Relaxed structures: Yb3Si5 on GaP(001)

The contact is strained to fit the semiconductor's face, in one or more orientations, and the learned potential PET-MAD chose the terminations. DFT then relaxed each cell, with the semiconductor's middle held.

A periodic cell with two interfaces (Ga36P41Si21Yb17), relaxed in r2SCAN:
115
Lattice="7.7075 0 0 0 7.7075 0 2.4441 -1.0067 39.8888" pbc="T T T"
P 3.854 1.927 0.681
P 7.707 1.927 0.681
P 3.854 5.781 0.681
P 7.707 5.781 0.681
Ga 1.927 1.927 2.044
Ga 5.781 1.927 2.044
Ga 1.927 5.781 2.044
Ga 5.781 5.781 2.044
P 1.927 0 3.406
P 5.781 0 3.406
P 1.927 3.854 3.406
P 5.781 3.854 3.406
Ga 3.854 0 4.769
Ga 7.707 0 4.769
Ga 3.854 3.854 4.769
Ga 7.707 3.854 4.769
P 3.856 1.918 6.139
P 7.713 1.919 6.141
P 7.714 5.771 6.144
P 3.859 5.773 6.151
Ga 1.934 1.89 7.522
Ga 5.784 1.899 7.515
Ga 5.793 5.745 7.529
Ga 1.929 5.751 7.534
P 1.943 -0.032 8.903
P 5.809 -0.029 8.884
P 1.929 3.807 8.893
P 5.782 3.808 8.892
Ga 3.897 -0.048 10.257
Ga 7.721 -0.031 10.283
Ga 3.849 3.806 10.27
Ga 7.715 3.791 10.268
P 7.713 5.709 11.715
P 3.903 1.853 11.75
P 7.729 1.889 11.819
P 3.882 5.734 11.754
Yb 2.042 0.007 12.809
Yb 5.713 3.77 12.822
Yb 5.91 -0.143 12.96
Yb 1.909 3.902 12.989
Si 0.91 6.173 14.846
P 3.884 3.358 15.015
Si 2.192 1.815 15.329
Si 7.17 4.438 15.329
Si 4.644 6.967 15.569
Si 7.615 2.121 16.216
Si 2.45 -0.404 16.351
Si 4.879 4.876 16.629
Yb 2.036 4.344 16.982
Yb 4.703 1.801 17.133
Yb 7.225 7 17.189
Si 6.809 3.905 17.66
Si 1.779 1.483 17.758
Si 5.227 -0.117 19.218
Si 8.073 4.991 19.275
Yb 2.4 7.121 19.738
Yb 7.465 2.036 19.806
Yb 5.034 4.695 19.812
Si 2.252 3.901 20.137
Si 4.273 1.83 20.16
Si 7.098 6.803 20.275
Si 8.319 0.165 21.916
Si 5.572 2.716 21.924
Si 3.033 5.254 22.008
Yb 5.13 -0.266 22.267
Yb 7.813 4.803 22.282
Yb 2.647 2.303 22.519
Si 4.94 4.583 23.13
Si 7.129 1.619 23.236
Si 2.335 7.102 23.227
Si 8.404 3.049 24.578
Yb 2.698 4.945 25.295
Yb 6.311 4.797 25.782
Yb 2.433 0.89 25.853
Yb 6.333 0.947 25.959
P 4.348 2.896 26.698
P 4.412 6.717 26.781
P 8.247 6.659 26.757
P 8.22 2.862 26.874
Ga 2.455 6.646 28.246
Ga 2.533 2.887 28.254
Ga 6.173 2.883 28.302
Ga 6.338 6.68 28.294
P 2.457 0.913 29.592
P 6.297 0.926 29.627
P 2.452 4.768 29.651
P 6.29 4.78 29.671
Ga 4.361 0.91 30.995
Ga 8.245 0.932 30.98
Ga 4.363 4.778 31.038
Ga 8.233 4.764 31.022
P 4.372 2.836 32.376
P 8.23 2.839 32.378
P 4.368 6.708 32.386
P 8.226 6.71 32.362
Ga 6.303 6.703 33.75
Ga 2.448 2.845 33.754
Ga 6.299 2.844 33.751
Ga 2.438 6.703 33.752
P 2.444 0.92 35.12
P 6.298 0.92 35.12
P 2.444 4.774 35.12
P 6.298 4.774 35.12
Ga 4.371 0.92 36.483
Ga 8.225 0.92 36.483
Ga 4.371 4.774 36.483
Ga 8.225 4.774 36.483
P 4.371 2.847 37.845
P 8.225 2.847 37.845
P 4.371 6.701 37.845
P 8.225 6.701 37.845
Ga 2.444 2.847 39.208
Ga 6.298 2.847 39.208
Ga 2.444 6.701 39.208
Ga 6.298 6.701 39.208
